Relaxed surfaces of AsBO4 (I-4)

Miller indices refer to the conventional cell with roughly a = 4.5 Å, c = 6.8 Å. A slab's termination, or an adsorbate's site, needn't be the most stable one. Unless it was free, the lattice is the bulk crystal's, which may come from another functional.

A (100) slab (4 As, 4 B and 16 O atoms), relaxed in r2SCAN:
24
Lattice="4.4859 0 0 0 6.8128 0 0 0 23.08" pbc="T T F"
O 0.687 5.822 6.854
O 3.113 0.824 7.564
As 0.025 6.709 7.999
B 2.331 1.463 8.483
O 1.026 1.171 8.723
O 2.918 2.501 9.202
O 3.818 5.992 9.41
O 0.999 4.332 9.692
As 2.214 3.447 10.439
B 4.479 5.163 10.374
O 3.471 4.347 11.1
O 0.723 5.926 11.421
O 1.52 2.519 11.659
O 3.257 0.941 11.98
As 0.029 0.04 12.641
B 2.25 1.756 12.706
O 1.244 0.925 13.388
O 2.911 2.586 13.67
O 3.81 5.908 13.878
O 1.217 4.578 14.357
B 4.398 4.869 14.598
As 2.218 3.303 15.081
O 3.616 4.23 15.516
O 1.556 2.416 16.227

A (100) slab with H2O added as an adsorbate (8 As, 8 B, 2 H and 33 O atoms), relaxed in r2SCAN with the first 32 atoms held:
51
Lattice="4.4859 6.8128 0 -4.4859 6.8128 0 0 0 23.08" pbc="T T F"
O -3.798 5.822 5.604
O 0.687 5.822 5.604
O -1.373 7.637 6.314
O 3.113 7.637 6.314
As 0.025 6.709 6.749
As 0.025 13.522 6.749
B -2.155 8.275 7.233
B 2.331 8.275 7.233
O -3.46 7.984 7.473
O 1.026 7.984 7.473
O -1.567 2.501 7.952
O -1.567 9.314 7.952
O -0.668 5.992 8.16
O 3.818 5.992 8.16
O 0.999 4.332 8.442
O 0.999 11.145 8.442
B -0.007 5.163 9.124
B -0.007 11.975 9.124
As 2.214 3.447 9.189
As 2.214 10.26 9.189
O -1.015 4.347 9.85
O -1.015 11.16 9.85
O -3.763 5.926 10.171
O 0.723 5.926 10.171
O 1.52 2.519 10.409
O 1.52 9.332 10.409
O -1.228 7.754 10.73
O 3.257 7.754 10.73
As -4.457 6.853 11.391
As 0.029 6.853 11.391
B -2.236 8.569 11.456
B 2.25 8.569 11.456
O -3.232 7.741 12.147
O 1.241 7.736 12.141
O -1.583 2.583 12.429
O -1.541 9.417 12.396
O -0.677 5.905 12.631
O 3.804 5.941 12.629
O 1.212 4.566 13.106
O 1.157 11.34 13.109
B -0.094 4.857 13.345
B -0.02 11.937 13.623
As -2.214 10.142 13.796
As 2.185 10.134 13.819
O -0.875 4.228 14.268
O -0.942 11.14 14.373
H -3.544 7.022 14.519
O -3.992 6.194 14.798
O -2.88 9.131 14.86
O 1.612 9.22 15.001
H -0.216 13.255 15.406

A (100) slab with NH3 added as an adsorbate (8 As, 8 B, 3 H, 1 N and 32 O atoms), relaxed in r2SCAN with the first 32 atoms held:
52
Lattice="4.4859 6.8128 0 -4.4859 6.8128 0 0 0 23.08" pbc="T T F"
O -3.798 5.822 5.604
O 0.687 5.822 5.604
O -1.373 7.637 6.314
O 3.113 7.637 6.314
As 0.025 6.709 6.749
As 0.025 13.522 6.749
B -2.155 8.275 7.233
B 2.331 8.275 7.233
O -3.46 7.984 7.473
O 1.026 7.984 7.473
O -1.567 2.501 7.952
O -1.567 9.314 7.952
O -0.668 5.992 8.16
O 3.818 5.992 8.16
O 0.999 4.332 8.442
O 0.999 11.145 8.442
B -0.007 5.163 9.124
B -0.007 11.975 9.124
As 2.214 3.447 9.189
As 2.214 10.26 9.189
O -1.015 4.347 9.85
O -1.015 11.16 9.85
O -3.763 5.926 10.171
O 0.723 5.926 10.171
O 1.52 2.519 10.409
O 1.52 9.332 10.409
O -1.228 7.754 10.73
O 3.257 7.754 10.73
As -4.457 6.853 11.391
As 0.029 6.853 11.391
B -2.236 8.569 11.456
B 2.25 8.569 11.456
O -3.232 7.744 12.143
O 1.241 7.738 12.143
O -1.58 2.58 12.431
O -1.538 9.412 12.397
O -0.675 5.909 12.635
O 3.812 5.952 12.637
O 1.215 4.566 13.093
O 1.161 11.337 13.132
B -0.086 4.86 13.341
B -0.004 11.987 13.681
As -2.203 10.149 13.794
As 2.193 10.135 13.816
O -0.866 4.235 14.27
O -0.945 11.141 14.385
H -3.438 7.018 14.476
N -4.035 6.255 14.82
O -2.871 9.155 14.872
O 1.647 9.237 15.028
H 4.109 6.706 15.208
H -3.552 5.81 15.597
